Relaxed surfaces of ZnMg2F6 (P42/mnm)

Miller indices refer to the conventional cell with roughly a = 4.6 Å, c = 9.2 Å. A slab's termination, or an adsorbate's site, needn't be the most stable one. Unless it was free, the lattice is the bulk crystal's, which may come from another functional.

A (110) slab (48 F, 16 Mg and 8 Zn atoms), relaxed in r2SCAN:
72
Lattice="6.5778 0 0 0 9.2163 0 0 0 26.8031" pbc="T T F"
F 0 3.041 7.107
F 0 6.175 7.107
F 0 0 7.158
Zn 0 4.608 8.203
Mg 0 1.532 8.274
Mg 0 7.684 8.274
F 2.047 1.556 8.365
F 4.531 1.556 8.365
F 2.076 4.608 8.379
F 4.502 4.608 8.379
F 2.047 7.66 8.365
F 4.531 7.66 8.365
Zn 3.289 0 8.598
Mg 3.289 3.072 8.615
Mg 3.289 6.144 8.615
F 0 0 9.682
F 0 3.026 9.69
F 0 6.19 9.69
F 3.289 3.036 10.53
F 3.289 6.181 10.53
F 3.289 0 10.563
Mg 0 3.068 11.645
Mg 0 6.149 11.645
Zn 0 0 11.658
F 1.316 1.568 11.743
F 5.262 1.568 11.743
F 1.282 4.608 11.721
F 5.296 4.608 11.721
F 1.316 7.648 11.743
F 5.262 7.648 11.743
Mg 3.289 1.539 11.862
Zn 3.289 4.608 11.877
Mg 3.289 7.677 11.862
F 3.289 0 13.107
F 3.289 3.046 13.147
F 3.289 6.17 13.147
F 0 0 13.696
F 0 3.046 13.656
F 0 6.17 13.656
Mg 0 1.539 14.942
Zn 0 4.608 14.926
Mg 0 7.677 14.942
Zn 3.289 0 15.145
F 1.973 1.568 15.06
F 4.605 1.568 15.06
F 2.007 4.608 15.082
F 4.571 4.608 15.082
F 1.973 7.648 15.06
F 4.605 7.648 15.06
Mg 3.289 3.068 15.158
Mg 3.289 6.149 15.158
F 0 0 16.24
F 0 3.036 16.273
F 0 6.181 16.273
F 3.289 0 17.121
F 3.289 3.026 17.113
F 3.289 6.19 17.113
Zn 0 0 18.206
Mg 0 3.072 18.188
Mg 0 6.144 18.188
F 1.242 1.556 18.438
F 5.336 1.556 18.438
F 1.213 4.608 18.424
F 5.364 4.608 18.424
F 1.242 7.66 18.438
F 5.336 7.66 18.438
Mg 3.289 1.532 18.529
Mg 3.289 7.684 18.529
Zn 3.289 4.608 18.6
F 3.289 0 19.645
F 3.289 3.041 19.696
F 3.289 6.175 19.696

A (100) slab (36 F, 12 Mg and 6 Zn atoms), relaxed in r2SCAN:
54
Lattice="4.6512 0 0 0 9.2163 0 0 0 27.7981" pbc="T T F"
F 0.676 1.561 7.073
F 0.697 4.608 7.136
F 0.676 7.655 7.073
Zn 0.114 0 8.025
Mg 0.086 3.074 8.086
Mg 0.086 6.143 8.086
F 3.658 1.567 8.919
F 3.667 4.608 8.918
F 3.658 7.65 8.919
F 1.416 0 9.548
F 1.393 3.036 9.524
F 1.393 6.18 9.524
Mg 2.364 1.534 10.402
Zn 2.36 4.608 10.421
Mg 2.364 7.682 10.402
F 3.289 0 11.283
F 3.312 3.037 11.31
F 3.312 6.18 11.31
F 0.987 1.566 11.833
F 0.987 7.65 11.833
F 0.954 4.608 11.854
Zn 0.042 0 12.732
Mg 0.038 3.067 12.737
Mg 0.038 6.149 12.737
F 3.75 1.564 13.645
F 3.772 4.608 13.616
F 3.75 7.652 13.645
F 1.447 0 14.182
F 1.424 3.044 14.153
F 1.424 6.172 14.153
Mg 2.364 1.541 15.061
Zn 2.367 4.608 15.067
Mg 2.364 7.675 15.061
F 3.279 0 15.944
F 3.312 3.042 15.965
F 3.312 6.174 15.965
F 0.987 1.572 16.488
F 0.964 4.608 16.515
F 0.987 7.645 16.488
Zn 0.035 0 17.377
Mg 0.038 3.074 17.396
Mg 0.038 6.142 17.396
F 3.718 1.572 18.274
F 3.742 4.608 18.25
F 3.718 7.645 18.274
F 1.341 0 18.88
F 1.332 3.042 18.879
F 1.332 6.175 18.879
Mg 2.411 1.535 19.712
Mg 2.411 7.682 19.712
Zn 2.439 4.608 19.773
F 3.023 0 20.662
F 3.001 3.047 20.725
F 3.001 6.17 20.725

A (103) slab (48 F, 16 Mg and 8 Zn atoms), relaxed in r2SCAN:
72
Lattice="4.6512 0 0 0 16.7226 0 0 0 23.6044" pbc="T T F"
F 3.724 3.433 7.215
F 3.266 6.259 7.231
F 3.253 11.794 7.215
F 3.71 14.62 7.231
F 3.273 0.677 7.256
F 3.704 9.038 7.256
Mg 2.464 2.214 8.01
Zn 4.501 4.993 8.001
Mg 2.461 7.796 8.016
Mg 4.513 10.576 8.01
Zn 2.476 13.354 8.001
Mg 4.516 16.157 8.016
F 0.921 1.088 8.63
F 1.405 9.449 8.63
F 1.431 3.876 8.671
F 0.922 6.687 8.689
F 0.894 12.237 8.671
F 1.404 15.048 8.689
F 3.205 2.373 9.812
F 3.235 7.91 9.804
F 3.771 10.734 9.812
F 3.742 16.271 9.804
F 3.741 5.153 9.859
F 3.236 13.514 9.859
Zn 0.04 1.205 10.51
Mg 2.287 3.996 10.518
Mg 0.035 6.772 10.51
Zn 2.285 9.567 10.51
Mg 0.039 12.357 10.518
Mg 2.291 15.133 10.51
F 1.463 0.04 11.286
F 0.874 2.869 11.293
F 1.435 5.618 11.254
F 0.863 8.401 11.286
F 1.452 11.23 11.293
F 0.891 13.979 11.254
F 3.2 4.008 12.312
F 3.788 6.837 12.319
F 3.777 12.369 12.312
F 3.189 15.198 12.319
F 3.761 1.259 12.35
F 3.216 9.62 12.35
Mg 2.361 0.105 13.094
Mg 4.612 2.881 13.087
Zn 2.366 5.671 13.095
Mg 4.616 8.466 13.094
Mg 2.365 11.242 13.087
Zn 4.611 14.033 13.095
F 1.415 1.724 13.745
F 0.911 10.085 13.745
F 0.88 4.504 13.792
F 1.416 7.328 13.8
F 1.446 12.865 13.792
F 0.909 15.689 13.8
F 3.247 0.19 14.916
F 3.757 3.001 14.934
F 3.73 8.551 14.916
F 3.22 11.362 14.934
F 3.247 5.789 14.974
F 3.73 14.15 14.974
Zn 2.175 1.884 15.604
Mg 0.138 4.662 15.594
Mg 2.19 7.442 15.589
Zn 0.15 10.245 15.604
Mg 2.187 13.024 15.594
Mg 0.135 15.803 15.589
F 0.948 6.2 16.349
F 1.378 14.561 16.349
F 0.941 0.618 16.374
F 1.398 3.444 16.389
F 1.385 8.979 16.374
F 0.927 11.805 16.389

A (210) slab (60 F, 20 Mg and 10 Zn atoms), relaxed in r2SCAN with the first 36 atoms held:
90
Lattice="9.2163 0 0 0 10.4004 0 0 0 25.3351" pbc="T T F"
Mg 1.539 1.04 10.694
Zn 4.608 1.04 10.694
Mg 7.677 1.04 10.694
F 1.566 2.919 11.32
F 7.65 2.919 11.32
F 4.608 2.952 11.331
F 3.042 7.694 11.533
F 6.174 7.694 11.533
F 0 7.683 11.566
Zn 0 4.16 11.734
Mg 3.069 4.16 11.734
Mg 6.147 4.16 11.734
F 0 0.637 11.902
F 3.042 0.626 11.935
F 6.174 0.626 11.935
F 1.566 5.401 12.148
F 4.608 5.368 12.136
F 7.65 5.401 12.148
Mg 1.539 7.28 12.774
Zn 4.608 7.28 12.774
Mg 7.677 7.28 12.774
F 1.566 9.159 13.4
F 4.608 9.193 13.411
F 7.65 9.159 13.4
F 0 3.523 13.646
F 3.042 3.534 13.613
F 6.174 3.534 13.613
Zn 0 0 13.814
Mg 3.069 0 13.814
Mg 6.147 0 13.814
F 0 6.878 13.982
F 3.042 6.867 14.015
F 6.174 6.867 14.015
F 1.566 1.241 14.228
F 4.608 1.208 14.217
F 7.65 1.241 14.228
F 1.554 1.014 6.958
F 4.608 0.984 7.033
F 7.662 1.014 6.958
F 0 5.608 7.448
F 3.044 5.634 7.406
F 6.172 5.634 7.406
Zn 0 1.987 7.564
Mg 3.077 1.996 7.602
Mg 6.139 1.996 7.602
F 1.567 3.286 7.944
F 4.608 3.257 7.916
F 7.649 3.286 7.944
Zn 4.608 5.221 8.434
Mg 1.534 5.198 8.492
Mg 7.682 5.198 8.492
F 1.556 7.199 9.126
F 4.608 7.243 9.132
F 7.66 7.199 9.126
F 0 1.386 9.497
F 3.041 1.385 9.46
F 6.175 1.385 9.46
Zn 0 8.258 9.675
Mg 3.073 8.276 9.694
Mg 6.144 8.276 9.694
F 3.036 4.846 9.871
F 6.181 4.846 9.871
F 0 4.857 9.861
F 1.557 9.549 9.962
F 4.608 9.531 9.97
F 7.659 9.549 9.962
Mg 1.535 3.074 14.934
Mg 7.681 3.074 14.934
Zn 4.608 3.059 14.977
F 1.56 5.036 15.623
F 7.657 5.036 15.623
F 4.608 5.075 15.642
F 0 9.68 15.692
F 3.039 9.708 15.68
F 6.178 9.708 15.68
Zn 0 6.215 15.825
Mg 3.078 6.249 15.827
Mg 6.138 6.249 15.827
F 0 2.746 16.046
F 3.045 2.753 16.085
F 6.171 2.753 16.085
F 1.56 7.364 16.502
F 4.608 7.362 16.484
F 7.656 7.364 16.502
Mg 1.531 9.31 16.983
Mg 7.685 9.31 16.983
Zn 4.608 9.359 17.032
F 0 9.296 18.106
F 3.052 9.344 18.134
F 6.165 9.344 18.134
